Relaxed structures: WSTe on Mo0.5W0.5Te2

In the stack, the two sheets are strained by up to about 3% to share a cell.

The stack (Mo6S13Te37W19), relaxed in r2SCAN+rVV10:
75
Lattice="12.1763 0 0 -6.0881 10.545 0 0 0 24.9072" pbc="T T F"
Te 2.028 0.002 6.989
Te -1.013 1.755 6.991
Te 5.072 1.759 6.989
Te 2.03 3.513 6.992
Te 8.117 3.517 6.989
Te -1.016 5.274 6.989
Te 5.074 5.271 6.992
Te -4.057 7.028 6.991
Te 2.029 7.031 6.989
Te -1.014 8.786 6.992
Te 5.073 8.789 6.989
Te 2.03 10.543 6.992
W 6.086 0.005 8.798
Mo 3.046 1.756 8.797
W 9.128 1.761 8.797
W -0.003 3.519 8.798
Mo 6.091 3.512 8.797
Mo -3.041 5.269 8.798
W 3.042 5.276 8.798
Mo 0.002 7.027 8.799
W 6.087 7.033 8.797
W -3.045 8.793 8.797
Mo 3.045 8.783 8.797
Mo -6.087 10.541 8.796
Te 2.027 0.005 10.601
Te 5.073 1.762 10.608
Te 11.158 1.754 10.602
Te 2.028 3.514 10.605
Te 8.117 3.516 10.609
Te -1.016 5.275 10.61
Te 5.077 5.268 10.605
Te -4.054 7.028 10.601
Te 2.029 7.03 10.61
Te -1.011 8.789 10.605
Te 5.073 8.786 10.602
Te 2.029 10.542 10.605
Te 5.462 0.437 14.544
Te 8.742 1.254 14.544
Te -0.154 2.064 14.548
Te 3.122 2.872 14.545
Te 6.397 3.685 14.542
Te -2.5 4.496 14.543
Te 0.78 5.307 14.542
Te 4.054 6.121 14.544
Te 7.331 6.929 14.549
Te -1.565 7.737 14.546
Te 1.714 8.553 14.544
Te 4.993 9.367 14.551
Te -3.904 10.171 14.552
W 0.311 0.17 16.434
W 3.589 0.981 16.432
W 6.867 1.792 16.429
W 10.145 2.604 16.43
W 1.248 3.415 16.431
W 4.525 4.227 16.43
W 7.802 5.036 16.431
W -1.094 5.847 16.43
W 2.183 6.66 16.431
W 5.46 7.47 16.432
W -3.437 8.28 16.433
W -0.158 9.092 16.431
W 3.119 9.905 16.432
S 5.463 0.44 17.898
S 8.74 1.251 17.898
S -0.159 2.063 17.898
S 3.121 2.874 17.898
S 6.398 3.684 17.897
S -2.499 4.496 17.897
S 0.779 5.308 17.898
S 4.055 6.119 17.898
S 7.334 6.929 17.898
S -1.563 7.74 17.898
S 1.715 8.551 17.899
S 4.992 9.362 17.899
S -3.904 10.174 17.899
